Relaxed structures: In0.25Al0.75As/AlAs on In0.75Ga0.25P(110)

Each layer is strained to the substrate's lattice, and an alloy is one quasirandom cell.

Bulk AlAs, strained in its (110) plane (AlAs), relaxed in r2SCAN+rVV10:
{"group": "Imm2", "cell": {"a": 3.965, "b": 4.082, "c": 5.773}, "sites": [["Al", "2a", 0, 0, 0.2519], ["As", "2b", 0, 0.5, 0.4981]]}

A superlattice of the two layers (56 Al, 64 As and 8 In atoms), relaxed in r2SCAN:
128
Lattice="8.1642 0 0 0 11.546 0 0 0 32.158" pbc="T T T"
As 2.041 4.415 0.939
As 6.124 4.384 0.913
As 2.139 10.056 0.909
Al 4.098 5.786 0.994
Al 8.149 5.79 1.003
As 6.02 9.966 1.044
Al 4.101 11.5 1.002
In 8.14 11.497 0.979
As 4.082 1.251 3.079
In 2.062 2.899 3.082
In 6.102 2.898 3.077
As 4.178 7.094 3.089
As 8.066 7.119 3.084
In 2.053 8.62 3.089
Al 6.107 8.611 3.107
As 0 1.336 3.17
As 6.122 10.065 5.133
As 2.049 4.423 5.208
As 6.113 4.399 5.219
Al 4.094 5.78 5.157
Al 8.15 5.785 5.159
As 2.039 10.149 5.223
Al 4.097 11.506 5.163
Al 8.147 11.508 5.17
As 4.093 1.453 7.148
As 8.157 1.536 7.06
Al 2.058 2.901 7.136
Al 6.109 2.893 7.137
As -0.001 7.247 7.149
As 4.082 7.223 7.139
Al 2.054 8.623 7.135
Al 6.109 8.622 7.137
As 2.041 4.402 9.09
As 6.123 4.377 9.083
Al 4.096 5.776 9.141
Al 8.15 5.78 9.137
As 2.139 10.061 9.088
Al 4.1 11.504 9.133
As 6.023 9.976 9.177
In 8.143 11.507 9.153
As 4.082 1.258 11.209
In 2.065 2.908 11.246
As 4.18 7.08 11.238
As 8.067 7.114 11.215
Al 6.106 8.605 11.231
As 0.001 1.348 11.347
In 6.1 2.908 11.255
In 2.057 8.611 11.256
As 6.122 10.06 13.25
Al 4.097 5.791 13.325
Al 8.148 5.794 13.297
Al 4.099 11.503 13.284
Al 8.146 11.502 13.334
As 2.044 4.429 13.377
As 6.119 4.399 13.405
As 2.041 10.148 13.382
As 4.087 1.46 15.251
As 8.159 1.461 15.289
Al 2.04 2.882 15.287
Al 6.124 2.878 15.319
As 0 7.252 15.284
As 4.082 7.26 15.297
Al 2.04 8.662 15.323
Al 6.124 8.661 15.279
Al 0 0.007 17.277
Al 4.082 0.009 17.255
As 2.042 4.346 17.272
As 6.122 4.354 17.287
Al 0.001 5.771 17.261
Al 4.081 5.772 17.267
As 2.041 10.137 17.291
As 6.124 10.135 17.257
As 4.083 1.468 19.246
As 0.001 7.241 19.245
As 4.082 7.241 19.248
Al 6.123 8.664 19.241
As -0.001 1.471 19.256
Al 2.042 2.889 19.257
Al 6.123 2.891 19.264
Al 2.042 8.663 19.261
Al 0 0.002 21.233
Al 4.083 0.002 21.232
As 2.042 4.357 21.236
As 6.123 4.358 21.24
Al 0 5.778 21.233
Al 4.083 5.778 21.233
As 2.041 10.128 21.24
As 6.123 10.125 21.231
As 0 1.47 23.21
As 4.083 1.467 23.218
Al 2.042 2.891 23.217
Al 6.123 2.891 23.217
As 0 7.241 23.219
As 4.082 7.242 23.215
Al 2.042 8.662 23.218
Al 6.123 8.662 23.218
Al 0 0.001 25.186
Al 4.083 0.002 25.204
As 2.043 4.357 25.199
As 6.123 4.357 25.196
Al 0 5.778 25.205
Al 4.083 5.78 25.2
As 2.041 10.129 25.194
As 6.124 10.126 25.204
As 0 1.464 27.162
As 4.084 1.463 27.194
Al 2.041 2.884 27.175
Al 6.124 2.885 27.169
As 0.001 7.244 27.193
As 4.082 7.253 27.179
Al 2.04 8.67 27.177
Al 6.125 8.671 27.197
Al 0.001 0.011 29.15
As 2.048 4.354 29.149
As 6.119 4.362 29.135
Al 4.082 5.768 29.144
Al 4.082 0.007 29.191
Al 0.002 5.771 29.175
As 2.041 10.133 29.16
As 6.125 10.132 29.194
As 8.163 1.55 31.063
Al 2.06 2.913 31.145
Al 6.109 2.909 31.115
As 4.083 7.207 31.136
Al 2.057 8.624 31.107
As 4.09 1.464 31.194
As 0 7.238 31.163
Al 6.108 8.624 31.153
